Relaxed surfaces of FeCr2S4 (Fd-3m)

Miller indices refer to the conventional cell with roughly a = 10.0 Å. A slab's termination, or an adsorbate's site, needn't be the most stable one. Unless it was free, the lattice is the bulk crystal's, which may come from another functional.

A (100) slab (8 Cr, 4 Fe and 16 S atoms, net moment 8 μB), relaxed in RPBE with the first 14 atoms held:
28
Lattice="7.0957 0 0 0 7.0957 0 0 0 23.146" pbc="T T F"
S 1.774 1.895 9.649
S 1.774 5.201 9.649
Cr 0 3.548 9.734
Cr 3.548 3.548 9.734
S 5.322 1.895 9.82
S 5.322 5.201 9.82
Fe 1.774 0 10.989
Cr 5.322 1.774 12.243
S 3.669 3.548 12.157
S 6.975 3.548 12.157
Cr 5.322 5.322 12.243
S 3.669 0 12.328
S 6.975 0 12.328
Fe 1.774 3.548 13.497
S 0.155 0 7.078
S 3.393 0 7.078
S 0.187 3.548 7.336
S 3.361 3.548 7.336
Cr 1.774 1.759 7.38
Cr 1.774 5.337 7.38
Fe 5.322 0 8.321
Fe 5.322 3.548 14.037
Cr 0.114 0 14.606
Cr 3.434 0 14.606
S 5.322 1.512 14.837
S 1.774 1.655 14.828
S 1.774 5.441 14.828
S 5.322 5.584 14.837

A (100) slab (8 Cr, 4 Fe and 16 S atoms, net moment 8 μB), relaxed in RPBE with the first 20 atoms held:
28
Lattice="7.0957 0 0 0 7.0957 0 0 0 23.146" pbc="T T F"
S 0.155 0 5.828
S 3.393 0 5.828
Cr 1.774 1.759 6.13
S 0.187 3.548 6.086
S 3.361 3.548 6.086
Cr 1.774 5.337 6.13
Fe 5.322 0 7.071
S 1.774 1.895 8.399
S 1.774 5.201 8.399
Cr 0 3.548 8.484
Cr 3.548 3.548 8.484
S 5.322 1.895 8.57
S 5.322 5.201 8.57
Fe 1.774 0 9.739
S 3.669 3.548 10.907
S 6.975 3.548 10.907
Cr 5.322 1.774 10.993
Cr 5.322 5.322 10.993
S 3.669 0 11.078
S 6.975 0 11.078
Fe 1.774 3.548 12.405
Fe 5.322 3.548 12.78
Cr 0.107 0 13.368
Cr 3.441 0 13.368
S 5.322 1.515 13.585
S 5.322 5.581 13.585
S 1.774 1.641 13.667
S 1.774 5.454 13.667

A (100) slab with H added as an adsorbate (8 Cr, 4 Fe, 1 H and 16 S atoms, net moment 9 μB), relaxed in RPBE with the first 15 atoms held:
29
Lattice="7.0957 0 0 0 7.0957 0 0 0 23.146" pbc="T T F"
S 5.322 1.512 7.059
S 1.774 1.655 7.068
S 1.774 5.441 7.068
S 5.322 5.584 7.059
Cr 0.114 0 7.29
Cr 3.434 0 7.29
Fe 5.322 3.548 7.859
Fe 1.774 3.548 8.399
S 3.669 0 9.568
S 6.975 0 9.568
Cr 5.322 1.774 9.653
S 3.669 3.548 9.739
S 6.975 3.548 9.739
Cr 5.322 5.322 9.653
Fe 1.774 0 10.907
S 5.328 1.865 12.087
S 5.328 5.231 12.087
S 1.773 1.907 12.189
Cr 3.566 3.548 12.245
Cr 7.065 3.548 12.198
S 1.773 5.189 12.189
Fe 5.495 0 13.501
Cr 1.691 1.827 14.513
Cr 1.691 5.268 14.513
S 0.107 3.548 14.593
S 3.32 3.548 14.644
S 3.429 0 14.747
S 0.183 0 14.886
H 3.857 0 16.032

A (100) slab with H added as an adsorbate (8 Cr, 4 Fe, 1 H and 16 S atoms, net moment 9 μB), relaxed in RPBE with the first 15 atoms held:
29
Lattice="7.0957 0 0 0 7.0957 0 0 0 23.146" pbc="T T F"
S 5.322 1.512 7.059
S 1.774 1.655 7.068
S 1.774 5.441 7.068
S 5.322 5.584 7.059
Cr 0.114 0 7.29
Cr 3.434 0 7.29
Fe 5.322 3.548 7.859
Fe 1.774 3.548 8.399
S 3.669 0 9.568
S 6.975 0 9.568
Cr 5.322 1.774 9.653
S 3.669 3.548 9.739
S 6.975 3.548 9.739
Cr 5.322 5.322 9.653
Fe 1.774 0 10.907
S 5.331 1.872 12.099
S 5.331 5.224 12.099
S 1.775 1.911 12.191
Cr 3.563 3.548 12.227
Cr 7.075 3.548 12.163
S 1.775 5.185 12.191
Fe 5.366 0 13.541
Cr 1.814 1.663 14.512
Cr 1.814 5.432 14.512
S 0.23 3.548 14.619
S 3.321 3.548 14.617
S 3.425 0 14.816
S 0.151 0 14.86
H 6.038 3.548 15.084

A (100) slab (8 Cr, 4 Fe and 16 S atoms, net moment 8 μB), relaxed in RPBE with the first 15 atoms held:
28
Lattice="7.0957 0 0 0 7.0957 0 0 0 23.146" pbc="T T F"
S 5.322 1.512 7.059
S 1.774 1.655 7.068
S 1.774 5.441 7.068
S 5.322 5.584 7.059
Cr 0.114 0 7.29
Cr 3.434 0 7.29
Fe 5.322 3.548 7.859
Fe 1.774 3.548 8.399
S 3.669 0 9.568
S 6.975 0 9.568
Cr 5.322 1.774 9.653
S 3.669 3.548 9.739
S 6.975 3.548 9.739
Cr 5.322 5.322 9.653
Fe 1.774 0 10.907
S 5.318 1.874 12.093
S 5.318 5.221 12.093
S 1.768 1.93 12.172
Cr 3.568 3.548 12.221
Cr 7.062 3.548 12.219
S 1.768 5.166 12.172
Fe 5.313 0 13.572
Cr 1.76 1.751 14.464
Cr 1.76 5.345 14.464
S 0.18 3.548 14.572
S 3.343 3.548 14.572
S 0.149 0 14.796
S 3.373 0 14.786

A (100) slab with OH added as an adsorbate (8 Cr, 4 Fe, 1 H, 1 O and 16 S atoms, net moment 7 μB), relaxed in RPBE with the first 15 atoms held:
30
Lattice="7.0957 0 0 0 7.0957 0 0 0 23.146" pbc="T T F"
S 5.322 1.512 7.059
S 1.774 1.655 7.068
S 1.774 5.441 7.068
S 5.322 5.584 7.059
Cr 0.114 0 7.29
Cr 3.434 0 7.29
Fe 5.322 3.548 7.859
Fe 1.774 3.548 8.399
S 3.669 0 9.568
S 6.975 0 9.568
Cr 5.322 1.774 9.653
S 3.669 3.548 9.739
S 6.975 3.548 9.739
Cr 5.322 5.322 9.653
Fe 1.774 0 10.907
S 5.326 1.919 12.065
S 1.772 1.954 12.124
S 5.325 5.239 12.091
Cr 3.552 3.596 12.244
Cr 7.094 3.598 12.214
S 1.773 5.206 12.264
Fe 5.346 0.052 13.522
Cr 1.769 1.722 14.403
S 0.183 3.508 14.53
S 3.378 3.483 14.578
S 3.364 7.093 14.647
S 0.145 0.033 14.778
Cr 1.784 5.277 14.847
O 1.761 5.118 16.65
H 1.029 5.613 17.065

A (100) slab with OH added as an adsorbate (8 Cr, 4 Fe, 1 H, 1 O and 16 S atoms, net moment 7 μB), relaxed in RPBE with the first 20 atoms held:
30
Lattice="7.0957 0 0 0 7.0957 0 0 0 23.146" pbc="T T F"
S 0.155 0 5.828
S 3.393 0 5.828
Cr 1.774 1.759 6.13
S 0.187 3.548 6.086
S 3.361 3.548 6.086
Cr 1.774 5.337 6.13
Fe 5.322 0 7.071
S 1.774 1.895 8.399
S 1.774 5.201 8.399
Cr 0 3.548 8.484
Cr 3.548 3.548 8.484
S 5.322 1.895 8.57
S 5.322 5.201 8.57
Fe 1.774 0 9.739
S 3.669 3.548 10.907
S 6.975 3.548 10.907
Cr 5.322 1.774 10.993
Cr 5.322 5.322 10.993
S 3.669 0 11.078
S 6.975 0 11.078
Fe 1.806 3.523 12.425
Fe 6.427 3.552 13.114
Cr 0.028 0.001 13.348
S 5.35 1.607 13.444
S 5.348 5.497 13.471
S 1.687 5.455 13.61
S 1.669 1.651 13.73
Cr 3.408 7.082 13.705
O 3.667 7.094 15.523
H 3.047 0.565 16.015

A (100) slab (8 Cr, 4 Fe and 16 S atoms, net moment 8 μB), relaxed in RPBE with the first 20 atoms held:
28
Lattice="7.0957 0 0 0 7.0957 0 0 0 23.146" pbc="T T F"
S 0.155 0 5.828
S 3.393 0 5.828
Cr 1.774 1.759 6.13
S 0.187 3.548 6.086
S 3.361 3.548 6.086
Cr 1.774 5.337 6.13
Fe 5.322 0 7.071
S 1.774 1.895 8.399
S 1.774 5.201 8.399
Cr 0 3.548 8.484
Cr 3.548 3.548 8.484
S 5.322 1.895 8.57
S 5.322 5.201 8.57
Fe 1.774 0 9.739
S 3.669 3.548 10.907
S 6.975 3.548 10.907
Cr 5.322 1.774 10.993
Cr 5.322 5.322 10.993
S 3.669 0 11.078
S 6.975 0 11.078
Fe 1.778 3.549 12.459
Fe 6.378 3.55 13.097
Cr 0.065 0.004 13.38
Cr 3.456 0.001 13.366
S 5.353 1.588 13.547
S 5.355 5.514 13.55
S 1.763 1.637 13.729
S 1.759 5.462 13.728
